Relaxed surfaces of Ag16CGe7O24 (P1)

Miller indices refer to the conventional cell with roughly a = 8.6 Å, b = 11.5 Å, c = 8.6 Å, alpha = 102.7°, beta = 65.7°, gamma = 77.3°. A slab's termination, or an adsorbate's site, needn't be the most stable one. Unless it was free, the lattice is the bulk crystal's, which may come from another functional.

A (100) slab (32 Ag, 2 C, 14 Ge and 48 O atoms), relaxed in r2SCAN with the first 37 atoms held:
96
Lattice="8.332 0 0 -2.6727 11.1046 0 0 0 28.4919" pbc="T T F"
Ag 3.421 10.46 11.621
Ag 3.418 2.157 11.667
Ag 1.081 3.916 11.843
O 4.166 5.625 11.784
Ag 6.785 5.111 11.882
O 5.729 1.41 12.084
Ge 3.662 7.191 12.484
Ag 0.836 9.595 12.52
O 1.892 7.16 12.794
Ge 0.862 0.449 12.96
O 2.555 0.774 13.031
O -0.001 1.98 13.284
Ge 6.553 2.141 13.409
O 6.192 3.845 13.559
O -0.104 6.478 13.611
O 1.653 5.059 13.747
Ag -1.405 8.243 13.664
Ag 3.853 4.064 13.825
C 1.213 6.357 13.8
O 4.646 7.478 13.876
O -2.28 10.285 14.062
Ag 3.861 9.82 14.43
O 1.594 9.745 14.665
O 6.119 1.288 14.915
O 1.642 6.861 15.112
Ag 3.598 0.655 15.223
Ag 0.938 3.544 15.223
Ag 6.915 5.149 15.268
Ag 4.232 6.29 15.602
O 3.199 2.712 15.735
Ge 1.232 8.464 15.796
O -0.526 8.552 16.128
Ag -1.674 10.924 16.21
Ge 6.686 1.786 16.538
O 0.057 2.064 16.575
O 5.812 3.299 16.888
Ge 4.039 3.399 17.083
O 6.45 7.169 7.406
Ag 0.461 7.242 7.607
O 0.168 9.443 7.584
Ag 6.106 9.194 7.915
O 6.692 4.325 8.151
O 0.266 0.252 8.345
Ag 0.426 4.587 8.645
Ge 6.179 5.937 8.594
Ag 4.654 1.746 8.656
Ag 3.978 10.938 8.663
O 4.378 6 8.861
Ag 3.306 8.047 8.894
Ge 0.573 10.007 9.147
O 2.311 10.085 9.362
O 2.723 0.598 9.509
Ge 0.984 0.92 9.802
O 0.621 2.586 10.034
O 1.983 5.213 9.989
O 4.286 3.397 10.136
Ag 6.67 2.854 10.187
Ge 3.694 5.021 10.164
O -1.459 6.366 10.169
Ag 0.918 7.064 10.361
O 0.018 9.05 10.522
Ag 6.132 8.524 10.809
O 3.899 8.398 11.254
O -2.226 11.102 11.257
O 5.294 7.78 17.212
O 3.598 5.084 17.316
Ag 1.388 5.435 17.343
O 2.108 8.631 17.278
Ag 4.329 9.671 17.263
O -0.778 5.971 17.355
Ge -1.333 7.638 17.434
O 6.137 0.506 17.593
Ag 1.281 11.062 17.994
O -0.944 11.018 18.483
O 3.631 2.538 18.567
Ag 1.164 1.976 18.927
Ag 6.837 4.611 18.934
O -0.809 8.278 18.993
Ag 4.476 6.3 19.061
Ag 1.865 7.619 19.14
O 0.753 3.96 19.725
Ge -1.251 9.84 19.742
Ag 6.949 1.115 19.892
O 5.256 10.112 20.046
Ge 4.295 2.809 20.236
O 6.004 3.083 20.185
C 4.485 9.035 20.38
Ge 1.929 4.897 20.486
O 5.051 7.932 20.485
O 3.242 9.245 20.51
O 3.579 4.417 20.679
Ag 1.93 10.894 20.869
O 1.729 6.464 21.081
O 3.621 1.588 21.205
O -0.464 9.938 21.251
Ag 0.454 8.09 21.564

A (101) slab (32 Ag, 2 C, 14 Ge and 48 O atoms), relaxed in r2SCAN with the first 36 atoms held:
96
Lattice="9.1554 0 0 4.6006 10.4743 0 0 0 27.4435" pbc="T T F"
Ge 6.825 9.842 11.137
Ge 11.411 9.912 11.125
Ag 7.413 6.484 11.167
Ag 11.833 6.619 11.163
Ag 7.002 3.028 11.349
Ag 2.26 3.003 11.451
O 3.848 4.876 11.494
O 8.658 4.823 11.874
O 12.235 10.131 12.625
Ag 9.164 8.108 12.734
O 7.603 10.093 12.656
Ag 4.509 8.133 12.776
Ag 4.166 1.371 12.963
Ag 8.772 1.496 12.974
Ge 4.669 4.609 12.985
C 9.262 4.621 13.048
O 5.511 3.082 13.059
O 9.906 3.413 13.128
O 5.862 5.913 13.217
O 10.204 5.709 13.267
O 8.319 4.636 14.176
O 3.516 4.575 14.348
Ge 7.109 5.914 14.503
O 12.22 7.36 14.456
O 7.843 7.499 14.489
Ge 11.407 5.813 14.598
Ag 6.475 9.211 14.619
Ag 11.046 9.183 14.616
Ag 2.168 2.412 14.809
Ag 6.808 2.471 14.835
O 0.679 0.499 14.96
O 5.309 0.486 14.96
O 6.336 5.623 16.025
Ag 4.66 7.528 16.14
O 10.765 5.588 16.187
Ag 9.246 7.61 16.284
O 7.351 4.374 6.874
O 7.321 7.409 7.005
Ag 6.449 2.561 7.597
Ge 7.018 5.85 7.611
Ag 6.347 9.195 7.57
O 2.961 4.506 7.735
O 12.123 7.496 7.689
Ag 10.982 9.326 7.77
Ag 1.948 2.555 7.919
O 0.842 0.608 7.999
O 5.324 0.707 7.993
Ge 11.365 5.993 7.979
O 9.76 6.045 8.601
O 6.22 5.824 9.155
Ag 8.855 7.981 9.165
Ag 4.635 7.654 9.294
Ag 4.924 4.105 9.435
Ag 9.181 4.124 9.357
Ge 9.113 0.789 9.483
Ge 4.509 0.888 9.516
O 8.216 2.263 9.614
O 3.639 2.36 9.738
O 12.566 9.92 9.739
O 7.986 9.973 9.756
O 1.067 0.696 10.889
O 5.647 0.743 10.887
O 6.065 8.279 11.016
O 10.611 8.352 10.998
Ag 9.449 3.938 16.431
Ag 5.003 4.007 16.397
Ge 4.558 0.74 16.495
Ge 9.06 0.673 16.494
O 8.201 2.187 16.617
O 3.748 2.285 16.615
O 12.549 9.783 16.737
O 7.97 9.908 16.714
O 1.093 0.653 17.848
O 5.719 0.641 17.875
O 5.982 8.287 17.922
O 10.507 8.267 18.026
Ge 11.428 9.728 18.147
Ge 6.856 9.776 18.105
Ag 7.151 6.503 18.182
Ag 2.018 2.783 18.339
Ag 6.752 2.883 18.402
Ag 11.479 6.411 18.413
O 8.232 4.692 18.505
O 3.218 4.584 19.057
C 4.422 4.597 19.554
O 12.345 9.888 19.61
O 7.707 10.006 19.601
O 5.05 5.685 19.738
Ag 4.307 7.854 19.653
Ag 4.028 1.494 19.792
O 4.983 3.455 19.832
Ag 8.629 1.326 19.976
Ge 9.175 4.688 19.954
Ag 8.745 8.062 19.963
O 9.656 3.128 20.439
O 9.605 6.173 20.622

A (1-13) slab (64 Ag, 4 C, 28 Ge and 96 O atoms), relaxed in r2SCAN with the first 85 atoms held:
192
Lattice="15.4656 0 0 1.5027 15.6167 0 0 0 26.8461" pbc="T T F"
O 3.248 6.026 11.135
O 11.772 13.983 11.18
Ag 8.146 5.803 11.272
Ag 8.491 9.652 11.337
Ag 16.646 13.589 11.266
Ag 15.4 1.947 11.362
Ag 7.509 2.971 11.387
Ag 11.325 7.175 11.4
Ag 4.262 14.942 11.386
Ge 3.728 2.492 11.48
Ge 12.176 10.363 11.475
Ag 15.88 10.787 11.506
Ge 3.653 11.28 11.474
Ge 10.775 3.734 11.567
Ge 4.835 5.426 11.551
Ag 5.779 8.619 11.596
Ge 13.331 13.294 11.567
Ag 12.747 0.877 11.654
C 13.57 4.504 11.713
Ag 1.18 5.09 11.747
Ge 6.616 12.321 11.654
Ag 2.967 8.076 11.824
Ag 14.608 8.121 11.766
Ag 9.791 13.046 11.765
Ag 6.306 0.294 11.864
Ag 9.91 0.402 11.882
O 3.166 12.921 11.85
O 12.493 3.559 12.041
O 10.158 5.31 11.999
O 5.342 11.132 12.042
O 14.722 3.916 12.168
O 8.101 11.603 12.224
O 9.826 2.492 12.312
O 2.707 10.13 12.351
O 13.302 5.727 12.456
O 6.346 13.833 12.559
O 0.85 7.312 12.74
O 3.337 2.481 13.16
O 11.841 10.359 13.169
O 9.336 15.051 13.182
O 4.939 5.445 13.334
O 13.456 13.222 13.351
O 0.334 0.97 13.588
O 6.998 3.463 13.627
O 8.857 8.796 13.619
O 15.548 11.2 13.713
O 7.624 6.221 13.803
O 16.174 13.957 13.847
O 12.94 0.654 13.905
Ag 2.372 0.432 14.041
Ag 10.872 8.217 14.035
O 5.998 8.611 13.95
Ag 2.717 4.28 14.106
Ag 11.129 12.192 14.132
Ag 5.551 1.803 14.17
Ge 6.403 4.991 14.245
Ge 13.345 5.909 14.244
Ag 13.954 9.571 14.156
Ge 14.923 12.737 14.25
Ag 3.238 13.216 14.156
Ge 14.527 0.054 14.321
Ag 10.106 5.416 14.276
Ge 7.557 7.922 14.337
Ge 6.504 13.979 14.337
Ag 15.471 3.247 14.366
Ge 0.842 6.95 14.424
Ag 8.476 11.122 14.424
Ag 8.834 2.749 14.536
Ag 4.017 7.675 14.534
C 9.299 14.749 14.483
Ag 12.375 15.335 14.517
Ag 12.659 2.705 14.593
O 12.857 7.55 14.62
Ag 2.034 10.539 14.634
Ag 5.639 10.647 14.652
O 15.033 5.76 14.812
O 8.222 13.804 14.811
O 5.887 15.555 14.768
O 10.451 14.161 14.938
O 2.327 6.231 14.994
O 12.398 4.758 15.121
O 5.555 12.737 15.082
O 7.529 0.355 15.226
O 16.038 8.461 15.329
O 10.542 1.94 15.51
O 9.477 2.098 7.568
O 8.088 8.216 7.747
O 14.983 0.532 7.926
O 4.842 11.04 7.896
O 6.814 0.287 8.115
O 3.217 4.002 8.103
O 10.327 6.394 8.202
O 10.752 9.258 8.213
O 11.967 11.918 8.152
O 3.056 14.095 8.296
O 2.307 1.248 8.375
Ge 7.988 1.505 8.463
Ag 5.24 3.484 8.511
Ag 12.814 8.387 8.499
Ag 13.906 11.156 8.547
O 9.108 11.714 8.456
Ag 4.581 0.6 8.583
O 0.379 3.504 8.644
Ag 8.701 4.838 8.607
Ge 9.564 7.924 8.626
Ag 2.737 6.041 8.722
O 14.906 7.726 8.67
Ag 7.412 10.329 8.686
Ag 1.75 12.373 8.713
Ag 8.612 13.805 8.697
Ge 0.932 0.055 8.762
Ge 2.016 2.95 8.814
Ge 10.639 10.976 8.756
Ag 14.033 2.209 8.887
Ag 6.758 7.085 8.919
Ag 11.436 14.028 8.886
Ge 10.545 1.884 9.016
O 7.277 3.02 9.024
Ag 15.409 5.589 9.008
Ge 16.228 8.777 8.977
C 4.648 10.489 8.974
O 15.913 10.479 9.049
Ag 4.935 13.515 9.018
O 12.086 1.202 9.229
Ag 12.015 5.635 9.223
O 2.3 8.126 9.172
O 5.342 9.556 9.497
O 9.184 0.818 9.666
O 3.572 10.96 9.719
O 10.535 3.509 9.794
O 6.661 12.775 9.984
O 13.581 4.774 10.401
O 9.289 7.917 10.371
O 0.768 0.115 10.527
O 2.272 2.969 10.608
O 10.747 10.833 10.555
O 6.098 6.339 10.806
O 12.827 8.84 10.914
O 14.638 14.179 10.892
O 4.453 0.983 10.965
O 5 3.713 11.108
O 13.439 11.577 11.079
O 3.611 9.65 15.822
O 6.013 5.056 15.941
O 14.571 12.798 15.95
O 14.737 0.092 16.117
O 7.723 7.94 16.105
O 2.018 1.025 16.464
O 9.736 5.917 16.451
O 8.745 11.156 16.641
O 15.484 3.364 16.708
O 10.426 8.77 16.669
Ag 4.214 13.223 16.696
Ag 5.395 6.994 16.836
O 11.545 11.464 16.812
Ag 13.92 14.607 16.817
Ag 13.571 10.786 16.92
Ge 7.404 0.662 16.999
Ag 4.828 3.064 16.985
Ag 8.282 4.128 16.954
Ag 12.528 8.142 17.017
C 4.089 9.936 17.001
Ag 4.231 0.253 17.118
O 6.867 2.313 17.054
Ag 11.574 4.413 17.14
Ge 9.182 7.448 17.061
Ag 1.473 11.854 17.143
Ge 10.416 1.616 17.248
Ge 15.879 8.444 17.167
Ag 11.207 13.71 17.161
Ge 2.182 15.61 17.205
Ag 13.566 2.243 17.295
Ag 14.891 5.373 17.329
Ag 6.949 10.105 17.27
Ag 8.283 13.145 17.316
Ge 1.406 2.52 17.385
O 15.521 10.137 17.438
O 5.01 9.125 17.481
Ge 10.222 10.483 17.47
O 9.086 0.401 17.571
O 2.758 3.563 17.638
Ag 2.287 5.727 17.557
O 14.453 7.451 17.555
O 3.745 10.971 17.63
O 11.914 0.816 17.717
O 2.513 14.003 17.686
O 7.786 15.167 17.749
O 1.837 7.748 17.831
O 10.109 3.103 18.092
O 0.518 1.305 18.429
O 8.697 7.526 18.699
Ag 9.147 9.484 19.454

A (001) slab (32 Ag, 2 C, 14 Ge and 48 O atoms), relaxed in r2SCAN with the first 37 atoms held:
96
Lattice="8.3585 0 0 -2.3248 11.1826 0 0 0 28.3919" pbc="T T F"
Ag 3.224 3.815 11.616
Ag 0.67 6.361 11.682
Ag -1.67 8.049 11.697
O 1.543 10.021 11.706
Ag 4.071 9.217 11.928
Ge 3.464 0.48 12.282
Ag 0.514 2.891 12.419
O 3.157 5.865 12.394
O 1.682 0.508 12.483
Ge 6.186 4.841 12.929
O -0.472 5.153 13.022
O 5.268 6.341 13.27
C 3.808 6.435 13.412
O 3.542 7.773 13.546
O 5.161 10.811 13.458
Ag 6.574 1.576 13.615
O -0.915 9.037 13.596
Ag 1.318 8.31 13.711
Ge -1.487 10.684 13.69
O 4.299 0.736 13.77
O 5.742 3.564 14.035
Ag 3.539 3.073 14.357
O 1.293 2.928 14.635
O 3.454 5.726 14.633
Ag 0.784 4.982 15.116
Ag 6.549 7.793 15.147
Ag 4.182 9.421 15.193
O 1.344 0.13 15.284
Ag 1.559 10.665 15.436
O 0.447 7.022 15.611
Ge 0.927 1.755 15.885
O 7.505 1.743 16.056
Ag 6.465 4.182 16.107
Ge 3.9 6.211 16.305
O 5.584 6.511 16.557
O 3.017 7.703 16.741
Ge 1.244 7.771 16.942
O 6.208 0.278 7.443
Ag 0.19 0.304 7.471
O 0.016 2.519 7.509
Ag 5.928 2.303 7.885
O 4.12 8.62 8.067
O 5.734 4.445 8.29
Ag 6.183 8.849 8.526
Ag 3.793 4.007 8.632
Ge 3.605 10.199 8.604
O 1.791 10.233 8.818
Ag 3.097 1.165 8.869
Ag 1.811 5.871 8.902
Ge 0.369 3.085 9.08
O 2.087 3.281 9.387
O -0.185 4.762 9.482
Ge 6.45 5.131 9.738
O 6.183 6.825 9.888
O -0.631 9.405 9.922
Ag 3.952 7.137 10.106
Ge 1.082 9.296 10.135
Ag 0.638 0.095 10.195
O 1.668 7.664 10.237
O 4.275 10.542 10.209
O -0.18 2.105 10.439
Ag 6.003 1.629 10.745
O 3.801 1.715 11.11
O 5.848 4.318 11.225
O 4.896 0.953 17.042
O 0.838 9.47 17.144
Ag 4.076 2.905 17.191
Ge 6.605 0.798 17.269
Ag -1.351 9.835 17.312
O 4.841 10.31 17.273
O 1.737 2.025 17.38
O 3.371 4.926 17.372
Ag 1.203 4.409 17.916
O 7.298 4.287 18.265
O 0.77 6.929 18.414
O 7.015 1.454 18.832
Ag 6.673 6.335 18.841
Ag 3.989 8.999 18.812
Ag 1.633 10.679 18.952
Ag 1.392 1.013 19.371
Ge 7.206 3.092 19.543
Ag 3.913 5.69 19.603
O 6.515 8.251 19.91
Ge 1.23 7.346 20.115
O 2.923 7.733 20.138
O 5.55 3.418 20.24
C -1.032 9.128 20.299
O 0.29 8.916 20.38
Ge 4.487 2.077 20.546
O 2.869 2.515 20.564
O -1.396 10.307 20.633
O 0.059 2.768 20.671
Ag 4.833 10.969 20.688
O 5.019 0.482 20.75
Ag 1.771 4.327 20.817
O 0.667 6.08 21.092
